Relaxed structures from a DFT study of the etch step (*O)2SiF2 + H2O(g) → (*O)SiF2(OH) + *OH (H2O breaking the Si-O back bond) on amorphous SiO2 with 4.1 OH per nm²

They can include metastable forms and reference structures, such as a clean host or a free molecule. Learned potentials proposed many of the starting structures, and made any amorphous part.

A slab (F2H10O58Si29), relaxed in r2SCAN+rVV10 with the first 34 atoms held:
99
Lattice="12.0481 0 0 -0.1842 12.0409 0 0 0 22.5" pbc="T T F"
H 6.495 8.504 6
H 1.397 2.37 6.221
H 5.891 4.253 6.189
H 11.44 11.547 6.236
O 0.269 11.591 6.618
O 0.771 2.226 6.933
O 8.161 3.645 7.092
H 10.633 4.226 7.212
Si 6.606 3.958 7.436
Si 6.571 8.685 7.449
Si 0.771 0.764 7.654
O 7.192 10.182 7.744
H 2.94 4.14 7.884
Si 9.444 3.98 8.027
O 5.941 2.668 8.148
O 7.549 7.546 8.092
O 5.076 8.57 8.086
O 2.237 0.405 8.21
O 6.488 5.182 8.481
O 9.145 0.083 8.704
O 11.695 0.874 8.784
O 9.067 5.368 8.81
O 3.884 10.753 8.875
O 9.703 2.679 8.951
Si 7.654 6.183 8.968
Si 7.948 10.878 9.001
Si 3.326 0.06 9.347
Si 10.2 1.178 9.301
Si 4.285 9.267 9.312
O 8.806 9.659 9.647
O 2.968 8.441 9.835
O 6.863 11.426 10.101
O 5.329 9.28 10.562
O 2.308 11.819 10.685
Si 3.008 4.296 9.331
O 3.001 5.892 9.472
O 4.47 1.165 9.658
Si 5.36 2.517 9.664
O 4.379 3.749 9.986
O 1.799 3.59 10.149
O 7.311 6.461 10.519
Si 2.848 7.025 10.58
O 6.529 2.63 10.795
O 10.345 1.095 10.901
Si 9.191 9.489 11.219
O 1.408 6.801 11.298
O 10.672 10.02 11.497
O 11.731 3.279 11.555
O 4.132 7.035 11.584
Si 1.3 3.312 11.669
O 9.007 7.976 11.743
Si 7.092 11.499 11.709
O 9.041 3.181 11.753
Si 10.452 2.363 11.915
Si 4.969 8.402 11.922
Si 7.605 2.447 11.994
Si 7.664 7.093 11.952
Si 2.007 0.288 12.138
O 7.946 0.872 12.052
O 8.163 10.366 12.103
O 1.961 1.921 12.213
O 0.321 11.813 12.358
O 6.405 7.952 12.521
O 1.711 4.575 12.636
O 5.847 11.333 12.724
Si 1.182 6.115 12.756
Si 11.419 10.605 12.805
O 3.988 9.256 12.873
O 7.995 5.935 13.025
O 0.237 9.345 13.334
O 2.75 11.616 13.26
O 10.72 1.82 13.397
O 11.716 6.108 13.365
O 7.113 2.816 13.496
O 1.933 7.176 13.748
O 10.359 11.237 13.88
Si 3.373 10.288 13.965
Si 1.147 8.484 14.361
Si 5.947 11.325 14.384
Si 10.293 0.705 14.483
F 9.318 4.223 14.46
Si 8.625 5.637 14.457
H 8.01 10.451 14.527
O 8.744 1.009 14.824
Si 7.382 1.904 14.845
O 6.203 0.805 14.904
Si 11.343 6.475 14.925
O 9.733 6.701 14.933
O 2.278 9.504 14.883
O 7.13 10.362 14.903
O 4.559 10.732 14.944
O 0.082 7.824 15.407
F 7.463 5.586 15.525
O 11.226 0.78 15.798
O 11.745 5.24 15.894
H 7.104 3.741 16.11
O 7.364 2.819 16.164
H 11.15 1.558 16.355
H 0.254 5.436 16.648

A slab (F2H10O58Si29), relaxed in r2SCAN+rVV10 with the first 34 atoms held:
99
Lattice="12.0481 0 0 -0.1842 12.0409 0 0 0 25" pbc="T T F"
H 6.495 8.504 6
H 1.397 2.37 6.221
H 5.891 4.253 6.189
H 11.44 11.547 6.235
O 0.269 11.591 6.618
O 0.771 2.226 6.933
O 8.161 3.645 7.092
H 10.633 4.226 7.212
Si 6.606 3.958 7.436
Si 6.571 8.685 7.449
Si 0.771 0.764 7.654
O 7.192 10.182 7.744
H 2.94 4.14 7.884
Si 9.444 3.98 8.027
O 5.941 2.668 8.148
O 7.549 7.546 8.092
O 5.076 8.57 8.086
O 2.237 0.405 8.21
O 6.488 5.182 8.481
O 9.145 0.083 8.704
O 11.695 0.874 8.784
O 9.067 5.368 8.81
O 3.884 10.753 8.875
O 9.703 2.679 8.951
Si 7.654 6.183 8.968
Si 7.948 10.878 9.001
Si 3.326 0.06 9.347
Si 10.2 1.178 9.301
Si 4.285 9.267 9.312
O 8.806 9.659 9.647
O 2.968 8.441 9.835
O 6.863 11.426 10.101
O 5.329 9.28 10.562
O 2.308 11.819 10.685
Si 3.008 4.296 9.331
O 3 5.891 9.473
O 4.47 1.165 9.658
Si 5.36 2.517 9.665
O 4.38 3.749 9.985
O 1.8 3.589 10.149
O 7.311 6.461 10.519
Si 2.848 7.025 10.581
O 6.528 2.629 10.797
O 10.345 1.095 10.901
Si 9.191 9.489 11.219
O 1.408 6.801 11.3
O 10.672 10.02 11.496
O 11.731 3.279 11.554
O 4.132 7.036 11.585
Si 1.3 3.311 11.668
O 9.007 7.975 11.743
Si 7.091 11.499 11.709
O 9.041 3.18 11.753
Si 10.452 2.363 11.914
Si 4.969 8.403 11.922
Si 7.606 2.446 11.995
Si 7.664 7.093 11.951
Si 2.007 0.288 12.138
O 7.947 0.871 12.053
O 8.163 10.366 12.103
O 1.96 1.921 12.214
O 0.321 11.813 12.357
O 6.405 7.952 12.521
O 1.711 4.574 12.636
O 5.846 11.333 12.723
Si 1.181 6.114 12.757
Si 11.42 10.604 12.805
O 3.988 9.257 12.873
O 7.995 5.935 13.025
O 0.239 9.345 13.332
O 2.75 11.617 13.261
O 10.722 1.819 13.396
O 11.716 6.108 13.367
O 7.115 2.814 13.498
O 1.933 7.175 13.75
O 10.36 11.235 13.88
Si 3.373 10.289 13.965
Si 1.147 8.485 14.361
Si 5.948 11.322 14.383
Si 10.298 0.704 14.483
F 9.322 4.225 14.458
Si 8.625 5.637 14.457
H 7.999 10.415 14.492
O 8.751 1.011 14.831
Si 7.387 1.901 14.848
O 6.21 0.8 14.905
Si 11.341 6.477 14.926
O 9.731 6.703 14.932
O 2.278 9.504 14.883
O 7.129 10.355 14.897
O 4.559 10.734 14.945
O 0.08 7.827 15.406
F 7.463 5.585 15.524
O 11.239 0.778 15.792
O 11.742 5.245 15.899
H 7.09 3.736 16.109
O 7.366 2.819 16.165
H 11.186 1.568 16.334
H 0.256 5.444 16.649

A slab (F2H12O59Si29), relaxed in r2SCAN+rVV10 with the first 34 atoms held:
102
Lattice="12.0481 0 0 -0.1842 12.0409 0 0 0 25" pbc="T T F"
H 6.495 8.504 6
H 1.397 2.37 6.221
H 5.891 4.253 6.189
H 11.44 11.547 6.235
O 0.269 11.591 6.618
O 0.771 2.226 6.933
O 8.161 3.645 7.092
H 10.633 4.226 7.212
Si 6.606 3.958 7.436
Si 6.571 8.685 7.449
Si 0.771 0.764 7.654
O 7.192 10.182 7.744
H 2.94 4.14 7.884
Si 9.444 3.98 8.027
O 5.941 2.668 8.148
O 7.549 7.546 8.092
O 5.076 8.57 8.086
O 2.237 0.405 8.21
O 6.488 5.182 8.481
O 9.145 0.083 8.704
O 11.695 0.874 8.784
O 9.067 5.368 8.81
O 3.884 10.753 8.875
O 9.703 2.679 8.951
Si 7.654 6.183 8.968
Si 7.948 10.878 9.001
Si 3.326 0.06 9.347
Si 10.2 1.178 9.301
Si 4.285 9.267 9.312
O 8.806 9.659 9.647
O 2.968 8.441 9.835
O 6.863 11.426 10.101
O 5.329 9.28 10.562
O 2.308 11.819 10.685
Si 3.004 4.295 9.329
O 2.99 5.891 9.461
O 4.47 1.167 9.66
Si 5.36 2.52 9.668
O 4.379 3.754 9.983
O 1.801 3.586 10.152
O 7.295 6.452 10.52
Si 2.831 7.021 10.573
O 6.52 2.64 10.809
O 10.348 1.095 10.902
Si 9.191 9.481 11.22
O 1.394 6.798 11.288
O 10.681 9.987 11.507
O 11.729 3.276 11.555
O 4.122 7.028 11.573
O 9.042 3.186 11.744
Si 1.297 3.314 11.672
O 8.984 7.968 11.74
Si 7.102 11.501 11.709
Si 10.447 2.368 11.913
Si 4.941 8.4 11.903
O 7.949 0.878 12.037
Si 7.61 2.454 11.999
Si 7.655 7.071 11.954
Si 2.011 0.286 12.14
O 8.171 10.369 12.099
O 1.952 1.919 12.218
O 0.334 11.787 12.357
O 6.379 7.958 12.518
O 1.692 4.58 12.637
O 5.861 11.335 12.735
Si 1.167 6.126 12.758
Si 11.441 10.571 12.809
O 3.978 9.257 12.862
O 7.928 5.96 13.077
O 2.765 11.623 13.265
O 10.706 1.828 13.405
O 11.707 6.159 13.366
O 0.251 9.321 13.358
O 7.15 2.801 13.515
O 1.964 7.176 13.724
O 10.395 11.224 13.883
Si 3.37 10.284 13.963
H 6.742 7.839 14.31
Si 1.171 8.455 14.382
Si 5.941 11.349 14.39
Si 10.306 0.687 14.471
F 9.321 4.526 14.509
Si 8.487 5.937 14.607
O 8.733 0.902 14.789
O 6.201 0.817 14.926
Si 7.414 1.885 14.855
Si 11.329 6.484 14.946
O 2.293 9.498 14.889
O 7.177 10.422 14.916
O 4.581 10.697 14.935
H 8.03 10.868 14.855
O 9.756 6.877 15.01
O 7.415 7.619 14.976
H 7.836 8.464 15.189
O 0.147 7.781 15.442
H 11.254 4.436 15.728
F 7.479 5.375 15.721
O 11.201 0.797 15.81
O 11.733 5.249 15.906
H 7.437 3.712 16.137
O 7.483 2.749 16.194
H 10.918 1.376 16.519

A slab (F2H12O59Si29), relaxed in r2SCAN+rVV10 with the first 34 atoms held:
102
Lattice="12.0481 0 0 -0.1842 12.0409 0 0 0 25" pbc="T T F"
H 6.495 8.504 6
H 1.397 2.37 6.221
H 5.891 4.253 6.189
H 11.44 11.547 6.235
O 0.269 11.591 6.618
O 0.771 2.226 6.933
O 8.161 3.645 7.092
H 10.633 4.226 7.212
Si 6.606 3.958 7.436
Si 6.571 8.685 7.449
Si 0.771 0.764 7.654
O 7.192 10.182 7.744
H 2.94 4.14 7.884
Si 9.444 3.98 8.027
O 5.941 2.668 8.148
O 7.549 7.546 8.092
O 5.076 8.57 8.086
O 2.237 0.405 8.21
O 6.488 5.182 8.481
O 9.145 0.083 8.704
O 11.695 0.874 8.784
O 9.067 5.368 8.81
O 3.884 10.753 8.875
O 9.703 2.679 8.951
Si 7.654 6.183 8.968
Si 7.948 10.878 9.001
Si 3.326 0.06 9.347
Si 10.2 1.178 9.301
Si 4.285 9.267 9.312
O 8.806 9.659 9.647
O 2.968 8.441 9.835
O 6.863 11.426 10.101
O 5.329 9.28 10.562
O 2.308 11.819 10.685
Si 3.003 4.294 9.329
O 2.977 5.89 9.468
O 4.467 1.169 9.66
Si 5.359 2.521 9.668
O 4.38 3.757 9.981
O 1.803 3.576 10.149
O 7.299 6.454 10.521
Si 2.828 7.022 10.577
O 6.517 2.638 10.81
O 10.352 1.101 10.901
Si 9.191 9.484 11.221
O 1.393 6.803 11.304
O 11.73 3.288 11.549
O 10.678 9.998 11.514
O 4.122 7.027 11.573
O 9.038 3.192 11.731
Si 1.298 3.311 11.669
O 8.991 7.971 11.739
Si 7.103 11.502 11.709
Si 10.446 2.38 11.905
Si 4.946 8.398 11.902
O 7.952 0.878 12.035
Si 7.611 2.455 11.998
Si 7.661 7.073 11.956
Si 2.012 0.284 12.141
O 8.168 10.367 12.099
O 1.949 1.916 12.219
O 0.339 11.782 12.367
O 6.383 7.955 12.518
O 1.711 4.575 12.631
O 5.862 11.333 12.736
Si 1.179 6.115 12.768
Si 11.436 10.575 12.82
O 3.981 9.254 12.862
O 7.946 5.963 13.075
O 2.773 11.625 13.263
O 10.704 1.837 13.391
O 11.728 6.116 13.403
O 0.241 9.314 13.361
O 7.154 2.8 13.514
O 1.966 7.171 13.739
O 10.399 11.228 13.902
Si 3.378 10.286 13.96
H 6.767 7.842 14.335
Si 1.172 8.46 14.38
Si 5.949 11.35 14.39
Si 10.321 0.705 14.468
F 9.311 4.484 14.478
Si 8.514 5.895 14.6
O 8.745 0.912 14.791
O 6.208 0.818 14.924
Si 7.421 1.889 14.857
O 2.295 9.503 14.884
O 7.19 10.435 14.919
O 4.588 10.694 14.934
H 8.027 10.917 14.912
Si 11.36 6.458 14.974
O 9.786 6.814 15.046
O 7.463 7.631 14.979
H 7.886 8.48 15.165
O 0.157 7.786 15.454
F 7.482 5.373 15.71
O 11.241 0.829 15.788
O 11.769 5.212 15.927
H 7.47 3.714 16.136
H 11.245 1.672 16.247
O 7.447 2.751 16.198
H 0.321 5.409 16.648

A slab (F2H12O59Si29), relaxed in r2SCAN+rVV10 with the first 34 atoms held:
102
Lattice="12.0481 0 0 -0.1842 12.0409 0 0 0 25" pbc="T T F"
H 6.495 8.504 6
H 1.397 2.37 6.221
H 5.891 4.253 6.189
H 11.44 11.547 6.235
O 0.269 11.591 6.618
O 0.771 2.226 6.933
O 8.161 3.645 7.092
H 10.633 4.226 7.212
Si 6.606 3.958 7.436
Si 6.571 8.685 7.449
Si 0.771 0.764 7.654
O 7.192 10.182 7.744
H 2.94 4.14 7.884
Si 9.444 3.98 8.027
O 5.941 2.668 8.148
O 7.549 7.546 8.092
O 5.076 8.57 8.086
O 2.237 0.405 8.21
O 6.488 5.182 8.481
O 9.145 0.083 8.704
O 11.695 0.874 8.784
O 9.067 5.368 8.81
O 3.884 10.753 8.875
O 9.703 2.679 8.951
Si 7.654 6.183 8.968
Si 7.948 10.878 9.001
Si 3.326 0.06 9.347
Si 10.2 1.178 9.301
Si 4.285 9.267 9.312
O 8.806 9.659 9.647
O 2.968 8.441 9.835
O 6.863 11.426 10.101
O 5.329 9.28 10.562
O 2.308 11.819 10.685
Si 3.009 4.287 9.327
O 2.994 5.884 9.459
O 4.469 1.165 9.659
Si 5.361 2.517 9.663
O 4.382 3.75 9.987
O 1.805 3.563 10.138
O 7.324 6.449 10.527
Si 2.842 7.018 10.565
O 6.535 2.625 10.783
O 10.357 1.104 10.901
Si 9.18 9.49 11.225
O 1.396 6.789 11.271
O 10.655 10.028 11.532
O 11.738 3.289 11.558
O 4.127 7.023 11.569
O 9.043 3.187 11.747
Si 1.308 3.3 11.661
O 9.012 7.974 11.73
Si 7.089 11.513 11.704
Si 10.454 2.377 11.912
Si 4.974 8.381 11.908
O 7.96 0.877 12.043
Si 7.608 2.454 11.987
Si 7.69 7.07 11.968
Si 2.003 0.271 12.142
O 8.135 10.358 12.107
O 1.946 1.904 12.219
O 0.332 11.772 12.398
O 6.404 7.925 12.516
O 1.751 4.567 12.61
Si 1.202 6.101 12.733
O 5.829 11.382 12.712
O 4.016 9.241 12.878
Si 11.395 10.593 12.852
O 8.056 5.933 13.045
O 2.768 11.603 13.251
O 10.72 1.832 13.396
O 11.761 6.062 13.39
O 0.164 9.317 13.427
O 7.081 2.818 13.473
O 1.962 7.183 13.698
O 10.33 11.256 13.908
Si 3.377 10.271 13.955
Si 1.153 8.448 14.375
Si 5.907 11.39 14.365
Si 10.266 0.737 14.488
F 9.205 4.258 14.488
Si 8.601 5.746 14.548
H 7.989 10.594 14.457
H 7.185 8.458 14.702
O 8.709 1.036 14.804
Si 7.349 1.947 14.843
O 7.965 7.894 14.806
O 6.163 0.848 14.914
O 2.283 9.487 14.869
O 7.129 10.442 14.867
O 4.56 10.729 14.94
Si 11.481 6.328 14.993
O 9.895 6.515 15.15
O 0.192 7.709 15.461
H 8.494 8.293 15.502
F 7.448 5.518 15.622
O 11.179 0.821 15.817
O -0.057 5.085 15.896
H 7.317 3.794 16.106
O 7.268 2.836 16.17
H 11.134 1.629 16.334
H 0.766 5.187 16.375

A slab (F2H12O59Si29), relaxed in r2SCAN+rVV10 with the first 34 atoms held:
102
Lattice="12.0481 0 0 -0.1842 12.0409 0 0 0 25" pbc="T T F"
H 6.495 8.504 6
H 1.397 2.37 6.221
H 5.891 4.253 6.189
H 11.44 11.547 6.235
O 0.269 11.591 6.618
O 0.771 2.226 6.933
O 8.161 3.645 7.092
H 10.633 4.226 7.212
Si 6.606 3.958 7.436
Si 6.571 8.685 7.449
Si 0.771 0.764 7.654
O 7.192 10.182 7.744
H 2.94 4.14 7.884
Si 9.444 3.98 8.027
O 5.941 2.668 8.148
O 7.549 7.546 8.092
O 5.076 8.57 8.086
O 2.237 0.405 8.21
O 6.488 5.182 8.481
O 9.145 0.083 8.704
O 11.695 0.874 8.784
O 9.067 5.368 8.81
O 3.884 10.753 8.875
O 9.703 2.679 8.951
Si 7.654 6.183 8.968
Si 7.948 10.878 9.001
Si 3.326 0.06 9.347
Si 10.2 1.178 9.301
Si 4.285 9.267 9.312
O 8.806 9.659 9.647
O 2.968 8.441 9.835
O 6.863 11.426 10.101
O 5.329 9.28 10.562
O 2.308 11.819 10.685
Si 3.008 4.294 9.329
O 2.988 5.89 9.459
O 4.469 1.168 9.661
Si 5.362 2.52 9.669
O 4.383 3.755 9.983
O 1.806 3.578 10.15
O 7.309 6.452 10.524
Si 2.835 7.02 10.572
O 6.518 2.633 10.817
O 10.348 1.098 10.902
Si 9.19 9.477 11.221
O 1.398 6.795 11.289
O 11.73 3.281 11.545
O 10.677 9.995 11.51
O 4.127 7.021 11.569
Si 1.298 3.31 11.668
O 8.987 7.97 11.749
Si 7.103 11.498 11.704
O 9.037 3.184 11.754
Si 10.448 2.374 11.907
Si 4.951 8.393 11.902
O 7.954 0.87 12.038
Si 7.608 2.445 12.008
Si 7.647 7.082 11.966
Si 2.011 0.282 12.142
O 8.172 10.369 12.101
O 1.948 1.914 12.219
O 0.336 11.782 12.366
O 6.385 7.97 12.51
O 1.701 4.573 12.633
O 5.853 11.332 12.72
Si 1.172 6.116 12.754
O 3.965 9.246 12.849
Si 11.437 10.569 12.815
O 7.93 5.966 13.084
O 2.767 11.618 13.268
O 10.72 1.832 13.394
O 11.713 6.139 13.361
O 0.245 9.314 13.357
O 7.148 2.768 13.53
O 1.964 7.166 13.728
O 10.395 11.221 13.9
Si 3.366 10.269 13.954
Si 1.163 8.445 14.378
Si 5.947 11.308 14.37
Si 10.325 0.705 14.467
F 9.305 4.483 14.521
Si 8.492 5.897 14.602
H 8.055 10.722 14.711
O 8.751 0.88 14.793
O 6.228 0.758 14.943
Si 7.424 1.848 14.866
Si 11.327 6.463 14.939
H 7.483 8.54 14.879
O 2.285 9.491 14.887
O 7.178 10.341 14.851
O 4.588 10.66 14.926
O 9.752 6.846 14.987
O 7.408 7.601 15.146
H 6.466 7.427 15.235
O 0.136 7.771 15.434
F 7.431 5.343 15.678
O 11.261 0.996 15.752
H 11.32 4.399 15.764
O 11.748 5.248 15.912
H 7.441 3.672 16.144
O 7.445 2.71 16.209
H 11.109 0.524 16.572

A slab (F2H10O58Si29), relaxed in r2SCAN+rVV10 with the first 34 atoms held:
99
Lattice="12.0481 0 0 -0.1842 12.0409 0 0 0 25" pbc="T T F"
H 6.495 8.504 6
H 1.397 2.37 6.221
H 5.891 4.253 6.189
H 11.44 11.547 6.235
O 0.269 11.591 6.618
O 0.771 2.226 6.933
O 8.161 3.645 7.092
H 10.633 4.226 7.212
Si 6.606 3.958 7.436
Si 6.571 8.685 7.449
Si 0.771 0.764 7.654
O 7.192 10.182 7.744
H 2.94 4.14 7.884
Si 9.444 3.98 8.027
O 5.941 2.668 8.148
O 7.549 7.546 8.092
O 5.076 8.57 8.086
O 2.237 0.405 8.21
O 6.488 5.182 8.481
O 9.145 0.083 8.704
O 11.695 0.874 8.784
O 9.067 5.368 8.81
O 3.884 10.753 8.875
O 9.703 2.679 8.951
Si 7.654 6.183 8.968
Si 7.948 10.878 9.001
Si 3.326 0.06 9.347
Si 10.2 1.178 9.301
Si 4.285 9.267 9.312
O 8.806 9.659 9.647
O 2.968 8.441 9.835
O 6.863 11.426 10.101
O 5.329 9.28 10.562
O 2.308 11.819 10.685
Si 3.014 4.298 9.329
O 3.015 5.894 9.465
O 4.471 1.164 9.658
Si 5.361 2.515 9.665
O 4.382 3.748 9.987
O 1.803 3.595 10.147
O 7.307 6.461 10.517
Si 2.85 7.023 10.577
O 6.53 2.626 10.798
O 10.345 1.096 10.902
Si 9.186 9.486 11.221
O 1.406 6.792 11.282
O 11.731 3.283 11.544
O 10.664 10.022 11.503
O 4.131 7.037 11.586
Si 1.3 3.315 11.665
O 9.001 7.973 11.744
Si 7.088 11.501 11.708
O 9.042 3.181 11.756
Si 10.454 2.368 11.909
Si 4.966 8.404 11.924
Si 7.607 2.443 11.997
Si 7.659 7.09 11.951
Si 2.001 0.288 12.136
O 7.954 0.869 12.05
O 8.152 10.36 12.107
O 1.956 1.922 12.209
O 0.314 11.816 12.352
O 6.404 7.953 12.522
O 1.703 4.575 12.636
Si 1.174 6.118 12.745
O 5.84 11.345 12.719
Si 11.414 10.608 12.809
O 3.989 9.261 12.875
O 7.986 5.928 13.021
O 11.705 6.12 13.341
O 0.23 9.354 13.345
O 2.738 11.613 13.261
O 10.731 1.837 13.397
O 7.119 2.808 13.501
O 1.929 7.183 13.728
O 10.355 11.249 13.881
Si 3.363 10.286 13.968
Si 1.139 8.475 14.364
H 7.938 10.328 14.36
Si 5.936 11.327 14.38
Si 10.296 0.726 14.478
F 9.329 4.243 14.476
Si 8.613 5.653 14.46
O 8.746 0.997 14.826
O 6.203 0.802 14.913
Si 7.387 1.895 14.852
Si 11.332 6.465 14.914
O 9.72 6.721 14.919
O 2.27 9.499 14.885
O 7.129 10.365 14.88
O 4.547 10.743 14.945
O 0.074 7.807 15.398
F 7.451 5.596 15.523
O 11.254 0.979 15.756
H 11.453 4.387 15.761
O 11.779 5.279 15.909
H 7.026 3.702 16.14
O 7.395 2.817 16.166
H 11.106 0.484 16.563

A slab (F2H12O59Si29), relaxed in r2SCAN+rVV10 with the first 34 atoms held:
102
Lattice="12.0481 0 0 -0.1842 12.0409 0 0 0 25" pbc="T T F"
H 6.495 8.504 6
H 1.397 2.37 6.221
H 5.891 4.253 6.189
H 11.44 11.547 6.235
O 0.269 11.591 6.618
O 0.771 2.226 6.933
O 8.161 3.645 7.092
H 10.633 4.226 7.212
Si 6.606 3.958 7.436
Si 6.571 8.685 7.449
Si 0.771 0.764 7.654
O 7.192 10.182 7.744
H 2.94 4.14 7.884
Si 9.444 3.98 8.027
O 5.941 2.668 8.148
O 7.549 7.546 8.092
O 5.076 8.57 8.086
O 2.237 0.405 8.21
O 6.488 5.182 8.481
O 9.145 0.083 8.704
O 11.695 0.874 8.784
O 9.067 5.368 8.81
O 3.884 10.753 8.875
O 9.703 2.679 8.951
Si 7.654 6.183 8.968
Si 7.948 10.878 9.001
Si 3.326 0.06 9.347
Si 10.2 1.178 9.301
Si 4.285 9.267 9.312
O 8.806 9.659 9.647
O 2.968 8.441 9.835
O 6.863 11.426 10.101
O 5.329 9.28 10.562
O 2.308 11.819 10.685
Si 3.011 4.302 9.333
O 3.004 5.895 9.483
O 4.471 1.166 9.659
Si 5.36 2.517 9.664
O 4.383 3.75 9.986
O 1.804 3.596 10.155
O 7.277 6.488 10.491
Si 2.834 7.031 10.59
O 6.534 2.63 10.795
O 10.349 1.115 10.902
Si 9.174 9.468 11.227
O 1.384 6.799 11.291
O 11.721 3.308 11.539
O 10.66 9.98 11.523
O 4.111 7.051 11.602
Si 1.291 3.325 11.67
O 8.981 7.952 11.745
Si 7.1 11.512 11.71
O 9.045 3.225 11.771
Si 10.458 2.381 11.91
Si 7.639 7.064 11.944
Si 4.972 8.404 11.931
O 7.996 0.88 12.015
Si 7.613 2.441 11.989
Si 1.991 0.285 12.134
O 8.141 10.352 12.102
O 1.925 1.921 12.211
O 0.311 11.787 12.343
O 6.396 7.918 12.544
O 1.677 4.587 12.644
H 8.528 5.135 12.66
O 5.861 11.424 12.741
Si 1.157 6.133 12.764
Si 11.416 10.581 12.82
O 4.03 9.292 12.886
O 7.908 5.818 12.953
O 2.738 11.626 13.257
O 10.717 1.853 13.4
O 11.695 6.148 13.4
O 0.228 9.339 13.392
O 7.157 2.819 13.492
O 1.95 7.191 13.72
O 10.354 11.244 13.872
Si 3.389 10.316 13.972
Si 1.179 8.478 14.39
Si 5.952 11.395 14.407
Si 10.313 0.71 14.476
H 7.44 5.625 14.594
H 8.005 10.479 14.558
O 8.764 1 14.817
Si 7.43 1.941 14.869
O 2.312 9.509 14.885
O 7.112 10.398 14.905
O 4.555 10.809 14.949
O 6.231 0.864 14.962
Si 11.34 6.493 14.968
O 9.778 6.89 15.115
O 0.176 7.783 15.462
O 7.474 5.622 15.575
O 11.274 0.783 15.768
O 11.686 5.156 15.815
H 7.387 3.883 16
O 7.504 2.925 16.123
Si 8.601 6.603 16.179
H 11.308 1.598 16.272
F 7.995 7.965 16.653
H 11.51 5.168 16.759
F 9.218 5.906 17.455

A slab (F2H12O59Si29), relaxed in r2SCAN+rVV10 with the first 34 atoms held:
102
Lattice="12.0481 0 0 -0.1842 12.0409 0 0 0 25" pbc="T T F"
H 6.495 8.504 6
H 1.397 2.37 6.221
H 5.891 4.253 6.189
H 11.44 11.547 6.235
O 0.269 11.591 6.618
O 0.771 2.226 6.933
O 8.161 3.645 7.092
H 10.633 4.226 7.212
Si 6.606 3.958 7.436
Si 6.571 8.685 7.449
Si 0.771 0.764 7.654
O 7.192 10.182 7.744
H 2.94 4.14 7.884
Si 9.444 3.98 8.027
O 5.941 2.668 8.148
O 7.549 7.546 8.092
O 5.076 8.57 8.086
O 2.237 0.405 8.21
O 6.488 5.182 8.481
O 9.145 0.083 8.704
O 11.695 0.874 8.784
O 9.067 5.368 8.81
O 3.884 10.753 8.875
O 9.703 2.679 8.951
Si 7.654 6.183 8.968
Si 7.948 10.878 9.001
Si 3.326 0.06 9.347
Si 10.2 1.178 9.301
Si 4.285 9.267 9.312
O 8.806 9.659 9.647
O 2.968 8.441 9.835
O 6.863 11.426 10.101
O 5.329 9.28 10.562
O 2.308 11.819 10.685
Si 3.012 4.302 9.332
O 2.997 5.895 9.475
O 4.469 1.167 9.661
Si 5.36 2.519 9.664
O 4.384 3.753 9.985
O 1.81 3.593 10.16
O 7.294 6.48 10.498
Si 2.836 7.028 10.586
O 6.532 2.63 10.797
O 10.35 1.109 10.902
Si 9.173 9.459 11.227
O 1.388 6.796 11.292
O 11.726 3.298 11.539
O 10.659 9.984 11.521
O 4.115 7.04 11.593
Si 1.295 3.321 11.674
O 8.985 7.949 11.747
Si 7.108 11.512 11.703
O 9.049 3.22 11.769
Si 10.459 2.378 11.906
Si 4.981 8.39 11.921
O 7.993 0.881 12.015
Si 7.615 2.446 11.986
Si 7.65 7.041 11.969
Si 2 0.283 12.138
O 8.149 10.357 12.105
O 1.933 1.918 12.219
O 0.32 11.786 12.357
O 6.406 7.932 12.524
O 1.67 4.584 12.652
O 5.864 11.419 12.735
H 8.547 5.164 12.757
Si 1.153 6.132 12.762
Si 11.42 10.576 12.816
O 4.028 9.278 12.874
O 7.903 5.837 13.007
O 2.756 11.622 13.258
O 10.715 1.851 13.4
O 11.686 6.16 13.38
O 0.238 9.336 13.382
O 7.162 2.806 13.496
O 1.95 7.184 13.724
O 10.36 11.236 13.877
Si 3.392 10.296 13.959
Si 1.183 8.474 14.386
Si 5.939 11.402 14.386
Si 10.315 0.707 14.47
H 8.039 10.637 14.54
O 8.755 0.968 14.799
Si 7.428 1.926 14.859
Si 11.256 6.579 14.91
O 9.732 7.111 14.902
O 2.316 9.505 14.884
O 7.159 10.434 14.88
O 4.577 10.764 14.941
O 6.222 0.854 14.964
H 7.142 8.766 15.257
O 7.176 7.808 15.447
O 0.169 7.793 15.455
O 11.26 0.79 15.774
O 11.426 5.252 15.828
Si 8.474 7.033 15.91
H 7.533 3.82 16.071
F 8.064 5.515 16.11
O 7.474 2.862 16.15
H 11.303 1.617 16.258
H 11.491 5.373 16.778
F 9.006 7.484 17.33
